Relaxed surfaces of ZnNi4O5 (C2/m)

Miller indices refer to the conventional cell with roughly a = 10.0 Å, b = 3.0 Å, c = 7.4 Å, beta = 119.5°. A slab's termination, or an adsorbate's site, needn't be the most stable one. Unless it was free, the lattice is the bulk crystal's, which may come from another functional.

A (31-2) slab with OH added as an adsorbate (1 H, 32 Ni, 41 O and 8 Zn atoms, net moment 1 μB), relaxed in r2SCAN with the first 40 atoms held:
82
Lattice="6.6124 0 0 0.0113 13.243 0 0 0 20.3" pbc="T T F"
O 5.279 3.981 5.746
O 5.285 10.602 5.746
Ni 1.986 0.66 5.806
O 3.96 1.325 5.772
Zn 5.954 1.982 5.767
O 1.323 2.661 5.783
Ni 3.302 3.318 5.797
Ni 0.675 4.637 5.803
O 2.648 5.303 5.792
Ni 4.63 5.965 5.793
O 0.017 6.614 5.781
Ni 1.992 7.281 5.806
O 3.966 7.947 5.772
Zn 5.96 8.603 5.767
O 1.329 9.282 5.783
Ni 3.307 9.939 5.797
Ni 0.68 11.258 5.803
O 2.654 11.924 5.792
Ni 4.636 12.586 5.793
O 0.022 13.235 5.781
Ni 3.958 1.34 7.837
Zn 5.285 3.973 7.828
Ni 2.641 5.311 7.847
O 4.614 5.983 7.837
Ni 3.963 7.961 7.837
Zn 5.291 10.594 7.828
Ni 2.646 11.932 7.847
O 4.62 12.604 7.837
Ni 6.608 0.007 7.85
O 1.969 0.672 7.853
O 5.961 1.975 7.895
Ni 1.311 2.653 7.853
O 3.275 3.32 7.85
O 0.671 4.654 7.859
Ni 6.613 6.629 7.85
O 1.974 7.294 7.853
O 5.967 8.596 7.895
Ni 1.317 9.275 7.853
O 3.281 9.942 7.85
O 0.677 11.276 7.859
O 0.012 0.01 9.945
Ni 1.976 0.68 9.946
O 3.933 1.354 9.9
O 1.312 2.66 9.932
Ni 3.287 3.322 9.945
O 2.612 5.302 9.93
O 0.025 6.638 9.943
Ni 1.983 7.302 9.947
O 3.944 7.985 9.901
O 1.323 9.282 9.948
Ni 3.296 9.95 9.949
O 2.625 11.921 9.94
Ni 5.937 1.991 9.956
Ni 0.652 4.644 9.958
Zn 4.618 5.984 9.953
Ni 5.946 8.616 9.963
O 5.294 10.595 9.964
Ni 0.655 11.265 9.953
Zn 4.622 12.611 9.977
O 5.286 3.973 10.079
Ni 6.601 0.014 12.001
O 1.955 0.67 12.01
O 5.941 2.032 11.973
Ni 1.293 2.672 11.983
O 3.238 3.329 11.969
O 0.663 4.66 11.995
Ni 2.647 5.305 11.995
O 4.638 5.95 11.991
Ni 6.606 6.628 11.996
O 1.985 7.295 12.015
Zn 3.95 7.979 12.033
O 5.937 8.62 12.024
Ni 1.306 9.294 11.994
O 3.28 9.97 12.016
Ni 5.278 10.616 12.008
O 0.646 11.27 12.005
Ni 2.624 11.946 11.997
Zn 3.948 1.375 12.056
Ni 5.284 3.989 12.078
O 4.636 12.611 12.054
O 5.224 3.971 13.873
H 6.11 4.216 14.169

A (31-2) slab with OH added as an adsorbate (1 H, 32 Ni, 41 O and 8 Zn atoms, net moment 1 μB), relaxed in r2SCAN with the first 40 atoms held:
82
Lattice="6.6124 0 0 0.0113 13.243 0 0 0 20.3" pbc="T T F"
O 5.279 3.981 5.746
O 5.285 10.602 5.746
Ni 1.986 0.66 5.806
O 3.96 1.325 5.772
Zn 5.954 1.982 5.767
O 1.323 2.661 5.783
Ni 3.302 3.318 5.797
Ni 0.675 4.637 5.803
O 2.648 5.303 5.792
Ni 4.63 5.965 5.793
O 0.017 6.614 5.781
Ni 1.992 7.281 5.806
O 3.966 7.947 5.772
Zn 5.96 8.603 5.767
O 1.329 9.282 5.783
Ni 3.307 9.939 5.797
Ni 0.68 11.258 5.803
O 2.654 11.924 5.792
Ni 4.636 12.586 5.793
O 0.022 13.235 5.781
Ni 3.958 1.34 7.837
Zn 5.285 3.973 7.828
Ni 2.641 5.311 7.847
O 4.614 5.983 7.837
Ni 3.963 7.961 7.837
Zn 5.291 10.594 7.828
Ni 2.646 11.932 7.847
O 4.62 12.604 7.837
Ni 6.608 0.007 7.85
O 1.969 0.672 7.853
O 5.961 1.975 7.895
Ni 1.311 2.653 7.853
O 3.275 3.32 7.85
O 0.671 4.654 7.859
Ni 6.613 6.629 7.85
O 1.974 7.294 7.853
O 5.967 8.596 7.895
Ni 1.317 9.275 7.853
O 3.281 9.942 7.85
O 0.677 11.276 7.859
O 0.018 0.086 9.917
O 3.966 1.359 9.868
Ni 5.947 1.981 9.886
O 1.315 2.649 9.888
Ni 3.307 3.309 9.918
O 5.316 3.881 9.933
O 2.609 5.313 9.916
O 6.605 6.622 9.946
Ni 1.969 7.3 9.945
O 3.934 7.982 9.903
O 1.312 9.289 9.944
Ni 0.657 11.262 9.947
O 2.619 11.926 9.942
Ni 2.02 0.69 9.96
Ni 0.633 4.632 9.963
Zn 4.609 5.952 9.996
Ni 5.933 8.613 9.965
Ni 3.296 9.948 9.952
O 5.294 10.622 9.967
Zn 4.605 12.642 10.02
O 6.04 1.966 11.734
Ni 1.302 2.685 11.926
O 3.17 3.378 11.881
Ni 0.001 0.008 11.974
O 1.997 0.667 12.026
O 0.605 4.633 12.005
Ni 2.586 5.31 11.982
O 4.598 5.952 12.045
Ni 6.571 6.601 12.005
O 1.941 7.297 12.007
Zn 3.936 7.95 12.037
O 5.929 8.629 12.02
Ni 1.294 9.285 11.991
O 3.274 9.962 12.015
Ni 5.272 10.611 12.013
O 0.645 11.284 11.993
Ni 2.635 11.942 12
O 4.643 12.62 12.088
Ni 5.192 3.836 12.19
Zn 3.916 1.399 12.44
O 4.661 2.654 13.818
H 5.393 2.325 14.347

A (31-2) slab (32 Ni, 40 O and 8 Zn atoms), relaxed in r2SCAN with the first 40 atoms held:
80
Lattice="6.6124 0 0 0.0113 13.243 0 0 0 20.3" pbc="T T F"
O 5.279 3.981 5.746
O 5.285 10.602 5.746
Ni 1.986 0.66 5.806
O 3.96 1.325 5.772
Zn 5.954 1.982 5.767
O 1.323 2.661 5.783
Ni 3.302 3.318 5.797
Ni 0.675 4.637 5.803
O 2.648 5.303 5.792
Ni 4.63 5.965 5.793
O 0.017 6.614 5.781
Ni 1.992 7.281 5.806
O 3.966 7.947 5.772
Zn 5.96 8.603 5.767
O 1.329 9.282 5.783
Ni 3.307 9.939 5.797
Ni 0.68 11.258 5.803
O 2.654 11.924 5.792
Ni 4.636 12.586 5.793
O 0.022 13.235 5.781
Ni 3.958 1.34 7.837
Zn 5.285 3.973 7.828
Ni 2.641 5.311 7.847
O 4.614 5.983 7.837
Ni 3.963 7.961 7.837
Zn 5.291 10.594 7.828
Ni 2.646 11.932 7.847
O 4.62 12.604 7.837
Ni 6.608 0.007 7.85
O 1.969 0.672 7.853
O 5.961 1.975 7.895
Ni 1.311 2.653 7.853
O 3.275 3.32 7.85
O 0.671 4.654 7.859
Ni 6.613 6.629 7.85
O 1.974 7.294 7.853
O 5.967 8.596 7.895
Ni 1.317 9.275 7.853
O 3.281 9.942 7.85
O 0.677 11.276 7.859
O 0.009 0.013 9.949
Ni 1.973 0.68 9.946
O 3.935 1.359 9.905
O 1.316 2.661 9.947
Ni 3.289 3.326 9.949
O 2.619 5.3 9.941
O 0.015 6.635 9.949
Ni 1.979 7.302 9.946
O 3.941 7.98 9.905
O 1.321 9.282 9.947
Ni 3.295 9.947 9.949
O 2.624 11.922 9.941
Ni 5.939 1.994 9.963
O 5.288 3.972 9.963
Ni 0.649 4.644 9.953
Zn 4.617 5.982 9.971
Ni 5.944 8.615 9.963
O 5.294 10.594 9.963
Ni 0.654 11.265 9.953
Zn 4.622 12.604 9.971
Ni 6.594 0.017 12.002
O 1.96 0.673 12.016
Zn 3.941 1.352 12.034
O 5.936 2.008 12.027
Ni 1.296 2.674 11.993
O 3.272 3.341 12.018
Ni 5.271 3.991 12.006
O 0.641 4.652 12.007
Ni 2.615 5.319 11.996
Ni 6.6 6.638 12.002
O 1.965 7.295 12.016
Zn 3.946 7.974 12.034
O 5.941 8.63 12.027
Ni 1.302 9.295 11.993
O 3.278 9.963 12.018
Ni 5.277 10.612 12.006
O 0.646 11.274 12.007
Ni 2.62 11.94 11.995
O 4.622 5.975 12.053
O 4.627 12.596 12.053

A (31-2) slab (32 Ni, 40 O and 8 Zn atoms), relaxed in HSE06+D4 with the first 40 atoms held:
80
Lattice="6.6124 0 0 0.0113 13.243 0 0 0 20.3" pbc="T T F"
O 5.279 3.981 5.746
O 5.285 10.602 5.746
Ni 1.986 0.66 5.806
O 3.96 1.325 5.772
Zn 5.954 1.982 5.767
O 1.323 2.661 5.783
Ni 3.302 3.318 5.797
Ni 0.675 4.637 5.803
O 2.648 5.303 5.792
Ni 4.63 5.965 5.793
O 0.017 6.614 5.781
Ni 1.992 7.281 5.806
O 3.966 7.947 5.772
Zn 5.96 8.603 5.767
O 1.329 9.282 5.783
Ni 3.307 9.939 5.797
Ni 0.68 11.258 5.803
O 2.654 11.924 5.792
Ni 4.636 12.586 5.793
O 0.022 13.235 5.781
Ni 3.958 1.34 7.837
Zn 5.285 3.973 7.828
Ni 2.641 5.311 7.847
O 4.614 5.983 7.837
Ni 3.963 7.961 7.837
Zn 5.291 10.594 7.828
Ni 2.646 11.932 7.847
O 4.62 12.604 7.837
Ni 6.608 0.007 7.85
O 1.969 0.672 7.853
O 5.961 1.975 7.895
Ni 1.311 2.653 7.853
O 3.275 3.32 7.85
O 0.671 4.654 7.859
Ni 6.613 6.629 7.85
O 1.974 7.294 7.853
O 5.967 8.596 7.895
Ni 1.317 9.275 7.853
O 3.281 9.942 7.85
O 0.677 11.276 7.859
O 0.009 0.012 9.939
Ni 1.975 0.678 9.935
O 3.941 1.355 9.897
Ni 5.94 1.993 9.948
O 1.316 2.659 9.937
Ni 3.292 3.323 9.937
O 5.288 3.97 9.948
Ni 0.652 4.642 9.94
O 2.622 5.3 9.932
O 0.014 6.633 9.939
Ni 1.98 7.299 9.935
O 3.946 7.976 9.897
Ni 5.946 8.614 9.948
O 1.322 9.28 9.937
Ni 3.298 9.945 9.937
O 5.294 10.591 9.948
Ni 0.657 11.264 9.94
O 2.628 11.922 9.932
Zn 4.62 5.978 9.953
Zn 4.625 12.6 9.953
Ni 6.598 0.013 11.982
O 1.963 0.67 12.012
Zn 3.946 1.347 12.006
O 5.942 2.004 12.019
Ni 1.303 2.669 11.973
O 3.28 3.337 12.013
Ni 5.276 3.986 11.984
O 0.646 4.648 12.004
Ni 2.622 5.314 11.977
O 4.625 5.969 12.042
Ni 6.603 6.634 11.982
O 1.968 7.292 12.012
Zn 3.952 7.969 12.006
O 5.948 8.625 12.019
Ni 1.309 9.291 11.973
O 3.285 9.959 12.013
Ni 5.282 10.608 11.984
O 0.652 11.269 12.004
Ni 2.627 11.936 11.977
O 4.63 12.59 12.042

A (31-2) slab with OH added as an adsorbate (1 H, 32 Ni, 41 O and 8 Zn atoms, net moment 1 μB), relaxed in HSE06+D4 with the first 40 atoms held:
82
Lattice="6.6124 0 0 0.0113 13.243 0 0 0 20.3" pbc="T T F"
O 5.279 3.981 5.746
O 5.285 10.602 5.746
Ni 1.986 0.66 5.806
O 3.96 1.325 5.772
Zn 5.954 1.982 5.767
O 1.323 2.661 5.783
Ni 3.302 3.318 5.797
Ni 0.675 4.637 5.803
O 2.648 5.303 5.792
Ni 4.63 5.965 5.793
O 0.017 6.614 5.781
Ni 1.992 7.281 5.806
O 3.966 7.947 5.772
Zn 5.96 8.603 5.767
O 1.329 9.282 5.783
Ni 3.307 9.939 5.797
Ni 0.68 11.258 5.803
O 2.654 11.924 5.792
Ni 4.636 12.586 5.793
O 0.022 13.235 5.781
Ni 3.958 1.34 7.837
Zn 5.285 3.973 7.828
Ni 2.641 5.311 7.847
O 4.614 5.983 7.837
Ni 3.963 7.961 7.837
Zn 5.291 10.594 7.828
Ni 2.646 11.932 7.847
O 4.62 12.604 7.837
Ni 6.608 0.007 7.85
O 1.969 0.672 7.853
O 5.961 1.975 7.895
Ni 1.311 2.653 7.853
O 3.275 3.32 7.85
O 0.671 4.654 7.859
Ni 6.613 6.629 7.85
O 1.974 7.294 7.853
O 5.967 8.596 7.895
Ni 1.317 9.275 7.853
O 3.281 9.942 7.85
O 0.677 11.276 7.859
O 0.009 0.008 9.935
Ni 1.976 0.677 9.935
O 3.938 1.35 9.892
Ni 5.938 1.989 9.944
O 1.311 2.659 9.922
Ni 3.288 3.318 9.935
Ni 0.657 4.643 9.947
O 2.618 5.302 9.921
Zn 4.62 5.983 9.939
O 0.023 6.636 9.932
Ni 1.985 7.299 9.936
O 3.948 7.98 9.895
Ni 5.947 8.615 9.949
O 1.322 9.28 9.939
Ni 3.298 9.948 9.938
O 5.294 10.592 9.949
Ni 0.657 11.263 9.941
O 2.628 11.921 9.931
Zn 4.623 12.605 9.959
O 5.287 3.97 10.075
Ni 6.6 0.011 11.979
O 1.954 0.666 12.006
Zn 3.948 1.367 12.028
O 5.939 2.038 11.964
Ni 1.299 2.666 11.963
O 3.256 3.326 11.961
Ni 5.285 3.984 12.049
O 0.655 4.653 11.991
Ni 2.651 5.299 11.976
O 4.646 5.931 11.978
Ni 6.61 6.626 11.974
O 1.989 7.29 12.011
Zn 3.954 7.972 12.007
O 5.941 8.613 12.017
Ni 1.311 9.289 11.975
O 3.286 9.967 12.011
Ni 5.281 10.611 11.986
O 0.649 11.266 12.002
Ni 2.628 11.941 11.978
O 4.635 12.604 12.042
O 5.238 3.969 13.829
H 6.118 4.238 14.107

A (31-2) slab with OH added as an adsorbate (1 H, 32 Ni, 41 O and 8 Zn atoms, net moment 1 μB), relaxed in HSE06+D4 with the first 40 atoms held:
82
Lattice="6.6124 0 0 0.0113 13.243 0 0 0 20.3" pbc="T T F"
O 5.279 3.981 5.746
O 5.285 10.602 5.746
Ni 1.986 0.66 5.806
O 3.96 1.325 5.772
Zn 5.954 1.982 5.767
O 1.323 2.661 5.783
Ni 3.302 3.318 5.797
Ni 0.675 4.637 5.803
O 2.648 5.303 5.792
Ni 4.63 5.965 5.793
O 0.017 6.614 5.781
Ni 1.992 7.281 5.806
O 3.966 7.947 5.772
Zn 5.96 8.603 5.767
O 1.329 9.282 5.783
Ni 3.307 9.939 5.797
Ni 0.68 11.258 5.803
O 2.654 11.924 5.792
Ni 4.636 12.586 5.793
O 0.022 13.235 5.781
Ni 3.958 1.34 7.837
Zn 5.285 3.973 7.828
Ni 2.641 5.311 7.847
O 4.614 5.983 7.837
Ni 3.963 7.961 7.837
Zn 5.291 10.594 7.828
Ni 2.646 11.932 7.847
O 4.62 12.604 7.837
Ni 6.608 0.007 7.85
O 1.969 0.672 7.853
O 5.961 1.975 7.895
Ni 1.311 2.653 7.853
O 3.275 3.32 7.85
O 0.671 4.654 7.859
Ni 6.613 6.629 7.85
O 1.974 7.294 7.853
O 5.967 8.596 7.895
Ni 1.317 9.275 7.853
O 3.281 9.942 7.85
O 0.677 11.276 7.859
O 0.006 0.102 9.901
Ni 2.022 0.688 9.946
O 3.982 1.355 9.858
Ni 5.948 1.98 9.865
O 1.297 2.64 9.878
Ni 3.309 3.307 9.908
O 5.328 3.86 9.911
Ni 0.637 4.635 9.948
O 2.617 5.315 9.908
O 6.603 6.622 9.934
Ni 1.971 7.298 9.934
O 3.94 7.984 9.895
O 1.313 9.287 9.932
Ni 3.298 9.947 9.938
O 5.294 10.621 9.949
Ni 0.659 11.256 9.932
O 2.616 11.928 9.932
Zn 4.611 5.957 9.972
Ni 5.935 8.613 9.951
Zn 4.6 12.635 9.993
O 6.018 1.959 11.675
Ni 1.31 2.686 11.922
O 3.187 3.376 11.874
Ni 0.013 13.233 11.944
O 1.993 0.659 12.022
O 0.603 4.635 12.002
Ni 2.596 5.31 11.974
O 4.603 5.954 12.028
Ni 6.573 6.602 11.985
O 1.944 7.3 12.003
Zn 3.942 7.953 12.008
O 5.936 8.626 12.011
Ni 1.3 9.279 11.971
O 3.282 9.963 12.008
Ni 5.276 10.605 11.99
O 0.65 11.276 11.985
Ni 2.641 11.936 11.982
O 4.646 12.61 12.071
Ni 5.194 3.852 12.166
Zn 3.93 1.393 12.401
O 4.691 2.635 13.79
H 5.396 2.316 14.354

A (31-2) slab with CO added as an adsorbate (1 C, 32 Ni, 41 O and 8 Zn atoms), relaxed in r2SCAN with the first 40 atoms held:
82
Lattice="6.6124 0 0 0.0113 13.2428 0 0 0 20.2999" pbc="T T F"
O 5.279 3.98 5.746
O 5.285 10.602 5.746
Ni 1.987 0.66 5.806
O 3.961 1.325 5.772
Zn 5.954 1.982 5.767
O 1.323 2.661 5.783
Ni 3.302 3.317 5.797
Ni 0.675 4.637 5.803
O 2.649 5.303 5.792
Ni 4.63 5.964 5.793
O 0.017 6.614 5.781
Ni 1.992 7.281 5.806
O 3.966 7.947 5.772
Zn 5.96 8.603 5.767
O 1.329 9.282 5.783
Ni 3.307 9.939 5.797
Ni 0.68 11.258 5.803
O 2.654 11.924 5.792
Ni 4.636 12.586 5.793
O 0.023 13.235 5.781
Ni 3.958 1.34 7.837
Zn 5.285 3.973 7.828
Ni 2.641 5.311 7.847
O 4.614 5.983 7.837
Ni 3.964 7.961 7.837
Zn 5.291 10.594 7.828
Ni 2.647 11.932 7.847
O 4.62 12.604 7.837
Ni 6.608 0.007 7.85
O 1.969 0.672 7.853
O 5.961 1.975 7.895
Ni 1.311 2.653 7.853
O 3.275 3.32 7.85
O 0.672 4.654 7.859
Ni 6.613 6.628 7.85
O 1.975 7.294 7.853
O 5.967 8.596 7.895
Ni 1.317 9.275 7.853
O 3.281 9.941 7.85
O 0.677 11.275 7.859
O 0.01 0.009 9.943
Ni 1.972 0.678 9.941
O 3.934 1.355 9.901
O 1.313 2.659 9.94
Ni 3.291 3.328 9.949
O 2.617 5.302 9.932
O 0.017 6.637 9.943
Ni 1.981 7.302 9.941
O 3.942 7.983 9.899
O 1.323 9.283 9.944
Ni 3.296 9.947 9.946
Ni 0.656 11.264 9.95
O 2.625 11.92 9.939
Ni 5.936 1.998 9.967
O 5.283 3.974 10.037
Ni 0.643 4.642 9.957
Zn 4.621 5.971 9.972
Ni 5.945 8.616 9.959
O 5.295 10.593 9.961
Zn 4.625 12.602 9.967
Ni 6.597 0.006 11.995
O 1.963 0.667 12.011
Zn 3.941 1.345 12.016
O 5.949 1.967 12.014
Ni 1.3 2.665 11.979
O 3.242 3.329 12.002
O 0.671 4.665 11.995
Ni 2.616 5.327 11.98
O 4.611 6.02 12.039
Ni 6.601 6.653 11.989
O 1.959 7.296 12.011
Zn 3.944 7.986 12.028
O 5.949 8.639 12.023
Ni 1.304 9.297 11.99
O 3.281 9.96 12.017
Ni 5.281 10.612 12.004
O 0.65 11.272 12.005
Ni 2.623 11.937 11.992
O 4.628 12.59 12.049
Ni 5.282 3.989 12.157
C 5.311 4.021 14.038
O 5.362 4.091 15.167

A (31-2) slab with CO added as an adsorbate (1 C, 32 Ni, 41 O and 8 Zn atoms), relaxed in r2SCAN with the first 40 atoms held:
82
Lattice="6.6124 0 0 0.0113 13.2428 0 0 0 20.2999" pbc="T T F"
O 5.279 3.98 5.746
O 5.285 10.602 5.746
Ni 1.987 0.66 5.806
O 3.961 1.325 5.772
Zn 5.954 1.982 5.767
O 1.323 2.661 5.783
Ni 3.302 3.317 5.797
Ni 0.675 4.637 5.803
O 2.649 5.303 5.792
Ni 4.63 5.964 5.793
O 0.017 6.614 5.781
Ni 1.992 7.281 5.806
O 3.966 7.947 5.772
Zn 5.96 8.603 5.767
O 1.329 9.282 5.783
Ni 3.307 9.939 5.797
Ni 0.68 11.258 5.803
O 2.654 11.924 5.792
Ni 4.636 12.586 5.793
O 0.023 13.235 5.781
Ni 3.958 1.34 7.837
Zn 5.285 3.973 7.828
Ni 2.641 5.311 7.847
O 4.614 5.983 7.837
Ni 3.964 7.961 7.837
Zn 5.291 10.594 7.828
Ni 2.647 11.932 7.847
O 4.62 12.604 7.837
Ni 6.608 0.007 7.85
O 1.969 0.672 7.853
O 5.961 1.975 7.895
Ni 1.311 2.653 7.853
O 3.275 3.32 7.85
O 0.672 4.654 7.859
Ni 6.613 6.628 7.85
O 1.975 7.294 7.853
O 5.967 8.596 7.895
Ni 1.317 9.275 7.853
O 3.281 9.941 7.85
O 0.677 11.275 7.859
O 0.007 0.011 9.944
Ni 1.975 0.681 9.948
O 3.936 1.358 9.93
O 1.317 2.661 9.942
Ni 3.29 3.325 9.95
O 2.618 5.303 9.936
O 0.014 6.635 9.947
Ni 1.978 7.302 9.944
O 3.941 7.98 9.904
O 1.321 9.282 9.945
Ni 3.296 9.947 9.947
Ni 0.653 11.264 9.95
O 2.625 11.921 9.938
Ni 5.936 1.993 9.964
O 5.289 3.974 9.96
Ni 0.649 4.645 9.95
Zn 4.616 5.983 9.969
Ni 5.944 8.615 9.961
O 5.294 10.593 9.96
Zn 4.619 12.613 9.977
Ni 6.597 0.012 11.991
O 1.943 0.661 12.01
O 5.953 2.016 12.021
Ni 1.294 2.678 11.983
O 3.266 3.361 12.009
Ni 5.272 3.997 12
O 0.637 4.656 12.005
Ni 2.613 5.323 11.991
Ni 6.599 6.639 12
O 1.964 7.295 12.016
Zn 3.946 7.972 12.031
O 5.942 8.628 12.026
Ni 1.303 9.292 11.99
O 3.277 9.958 12.017
Ni 5.279 10.605 12.003
O 0.65 11.269 12.005
Ni 2.618 11.931 11.986
Zn 3.935 1.373 12.11
O 4.622 5.978 12.052
O 4.636 12.57 12.059
C 4.038 0.965 14.352
O 4.177 0.391 15.31

A (31-2) slab with CO added as an adsorbate (1 C, 32 Ni, 41 O and 8 Zn atoms), relaxed in r2SCAN with the first 40 atoms held:
82
Lattice="6.6124 0 0 0.0113 13.2428 0 0 0 20.2999" pbc="T T F"
O 5.279 3.98 5.746
O 5.285 10.602 5.746
Ni 1.987 0.66 5.806
O 3.961 1.325 5.772
Zn 5.954 1.982 5.767
O 1.323 2.661 5.783
Ni 3.302 3.317 5.797
Ni 0.675 4.637 5.803
O 2.649 5.303 5.792
Ni 4.63 5.964 5.793
O 0.017 6.614 5.781
Ni 1.992 7.281 5.806
O 3.966 7.947 5.772
Zn 5.96 8.603 5.767
O 1.329 9.282 5.783
Ni 3.307 9.939 5.797
Ni 0.68 11.258 5.803
O 2.654 11.924 5.792
Ni 4.636 12.586 5.793
O 0.023 13.235 5.781
Ni 3.958 1.34 7.837
Zn 5.285 3.973 7.828
Ni 2.641 5.311 7.847
O 4.614 5.983 7.837
Ni 3.964 7.961 7.837
Zn 5.291 10.594 7.828
Ni 2.647 11.932 7.847
O 4.62 12.604 7.837
Ni 6.608 0.007 7.85
O 1.969 0.672 7.853
O 5.961 1.975 7.895
Ni 1.311 2.653 7.853
O 3.275 3.32 7.85
O 0.672 4.654 7.859
Ni 6.613 6.628 7.85
O 1.975 7.294 7.853
O 5.967 8.596 7.895
Ni 1.317 9.275 7.853
O 3.281 9.941 7.85
O 0.677 11.275 7.859
O 0.01 0.013 9.948
Ni 1.973 0.679 9.943
O 3.936 1.357 9.903
O 1.317 2.658 9.942
Ni 3.289 3.325 9.944
O 2.619 5.298 9.934
Ni 1.974 7.3 9.948
O 3.94 7.984 9.898
O 1.322 9.286 9.942
Ni 3.295 9.95 9.944
Ni 0.654 11.267 9.95
O 2.624 11.924 9.938
Ni 5.94 1.992 9.959
O 5.289 3.967 9.957
Ni 0.648 4.648 9.957
Zn 4.633 5.988 9.97
O 0.011 6.637 10.022
Ni 5.947 8.614 9.963
O 5.293 10.599 9.957
Zn 4.623 12.605 9.968
Ni 6.594 0.016 12
O 1.959 0.67 12.015
Zn 3.942 1.348 12.031
O 5.938 2.005 12.024
Ni 1.301 2.662 11.986
O 3.274 3.331 12.014
Ni 5.268 3.979 11.994
O 0.652 4.617 11.995
Ni 2.622 5.311 11.979
O 4.585 5.95 12.04
O 1.999 7.309 11.998
Zn 3.955 7.981 12.013
O 5.929 8.663 12.015
Ni 1.305 9.305 11.98
O 3.275 9.973 12.013
Ni 5.273 10.622 12
O 0.645 11.276 12.004
Ni 2.619 11.943 11.993
O 4.627 12.6 12.052
Ni 6.615 6.628 12.161
C 0.016 6.621 14.044
O 0.045 6.612 15.176

A (31-2) slab (32 Ni, 40 O and 8 Zn atoms), relaxed in HSE06+D4 with the first 40 atoms held:
80
Lattice="6.6124 0 0 0.0113 13.2428 0 0 0 20.2999" pbc="T T F"
O 5.279 3.98 5.746
O 5.285 10.602 5.746
Ni 1.987 0.66 5.806
O 3.961 1.325 5.772
Zn 5.954 1.982 5.767
O 1.323 2.661 5.783
Ni 3.302 3.317 5.797
Ni 0.675 4.637 5.803
O 2.649 5.303 5.792
Ni 4.63 5.964 5.793
O 0.017 6.614 5.781
Ni 1.992 7.281 5.806
O 3.966 7.947 5.772
Zn 5.96 8.603 5.767
O 1.329 9.282 5.783
Ni 3.307 9.939 5.797
Ni 0.68 11.258 5.803
O 2.654 11.924 5.792
Ni 4.636 12.586 5.793
O 0.023 13.235 5.781
Ni 3.958 1.34 7.837
Zn 5.285 3.973 7.828
Ni 2.641 5.311 7.847
O 4.614 5.983 7.837
Ni 3.964 7.961 7.837
Zn 5.291 10.594 7.828
Ni 2.647 11.932 7.847
O 4.62 12.604 7.837
Ni 6.608 0.007 7.85
O 1.969 0.672 7.853
O 5.961 1.975 7.895
Ni 1.311 2.653 7.853
O 3.275 3.32 7.85
O 0.672 4.654 7.859
Ni 6.613 6.628 7.85
O 1.975 7.294 7.853
O 5.967 8.596 7.895
Ni 1.317 9.275 7.853
O 3.281 9.941 7.85
O 0.677 11.275 7.859
O 0.008 0.013 9.942
Ni 1.974 0.679 9.938
O 3.94 1.356 9.9
O 1.315 2.66 9.94
Ni 3.291 3.325 9.939
Ni 0.651 4.643 9.943
O 2.621 5.302 9.935
O 0.014 6.634 9.942
Ni 1.979 7.3 9.938
O 3.946 7.978 9.9
O 1.321 9.282 9.94
Ni 3.297 9.946 9.939
Ni 0.656 11.265 9.943
O 2.627 11.923 9.935
Ni 5.939 1.994 9.951
O 5.287 3.971 9.951
Zn 4.619 5.98 9.955
Ni 5.945 8.615 9.951
O 5.292 10.593 9.951
Zn 4.624 12.601 9.955
Ni 6.596 0.015 11.987
O 1.961 0.674 12.015
Zn 3.944 1.35 12.011
O 5.94 2.006 12.023
Ni 1.3 2.671 11.977
O 3.278 3.339 12.017
Ni 5.274 3.989 11.989
O 0.644 4.65 12.007
Ni 2.62 5.316 11.981
O 4.622 5.971 12.046
Ni 6.601 6.637 11.987
O 1.966 7.295 12.015
Zn 3.949 7.971 12.011
O 5.946 8.627 12.023
Ni 1.306 9.293 11.977
O 3.284 9.961 12.017
Ni 5.279 10.61 11.989
O 0.649 11.271 12.007
Ni 2.625 11.938 11.981
O 4.628 12.593 12.046

A (31-2) slab with H added as an adsorbate (1 H, 32 Ni, 40 O and 8 Zn atoms, net moment 0.3 μB), relaxed in r2SCAN with the first 40 atoms held:
81
Lattice="6.6124 0 0 0.0113 13.2428 0 0 0 20.2999" pbc="T T F"
O 5.279 3.98 5.746
O 5.285 10.602 5.746
Ni 1.987 0.66 5.806
O 3.961 1.325 5.772
Zn 5.954 1.982 5.767
O 1.323 2.661 5.783
Ni 3.302 3.317 5.797
Ni 0.675 4.637 5.803
O 2.649 5.303 5.792
Ni 4.63 5.964 5.793
O 0.017 6.614 5.781
Ni 1.992 7.281 5.806
O 3.966 7.947 5.772
Zn 5.96 8.603 5.767
O 1.329 9.282 5.783
Ni 3.307 9.939 5.797
Ni 0.68 11.258 5.803
O 2.654 11.924 5.792
Ni 4.636 12.586 5.793
O 0.023 13.235 5.781
Ni 3.958 1.34 7.837
Zn 5.285 3.973 7.828
Ni 2.641 5.311 7.847
O 4.614 5.983 7.837
Ni 3.964 7.961 7.837
Zn 5.291 10.594 7.828
Ni 2.647 11.932 7.847
O 4.62 12.604 7.837
Ni 6.608 0.007 7.85
O 1.969 0.672 7.853
O 5.961 1.975 7.895
Ni 1.311 2.653 7.853
O 3.275 3.32 7.85
O 0.672 4.654 7.859
Ni 6.613 6.628 7.85
O 1.975 7.294 7.853
O 5.967 8.596 7.895
Ni 1.317 9.275 7.853
O 3.281 9.941 7.85
O 0.677 11.275 7.859
O 3.939 1.349 9.91
O 1.318 2.656 9.948
Ni 3.291 3.323 9.945
Ni 0.651 4.644 9.949
O 2.621 5.302 9.937
Ni 1.979 7.306 9.942
O 3.94 7.987 9.911
O 5.319 10.612 9.939
Ni 0.644 11.269 9.894
Ni 1.972 0.669 9.959
Ni 5.942 1.987 9.959
O 5.29 3.971 9.959
Zn 4.62 5.986 9.964
O 0.017 6.641 9.95
Ni 5.945 8.63 9.974
O 1.31 9.317 9.96
Ni 3.296 9.956 9.964
O 2.588 11.907 9.956
Zn 4.626 12.588 9.982
O 0.032 13.228 9.951
O 1.96 0.675 12.035
Zn 3.933 1.366 12.033
O 5.936 2.034 12.021
Ni 1.302 2.684 11.994
O 3.276 3.343 12.017
Ni 5.273 3.997 12.002
O 0.645 4.652 12.005
Ni 2.621 5.312 11.991
Ni 6.603 6.626 12.004
O 1.977 7.271 12.011
Zn 3.969 7.963 12.035
O 5.953 8.624 12.044
Ni 1.33 9.211 12.037
O 3.255 9.944 12.034
Ni 6.578 0.094 12.056
O 4.624 5.972 12.051
Ni 5.215 10.587 12.109
Ni 2.704 11.964 12.059
O 4.649 12.623 12.067
O 0.656 11.282 12.42
H 0.633 11.276 13.388
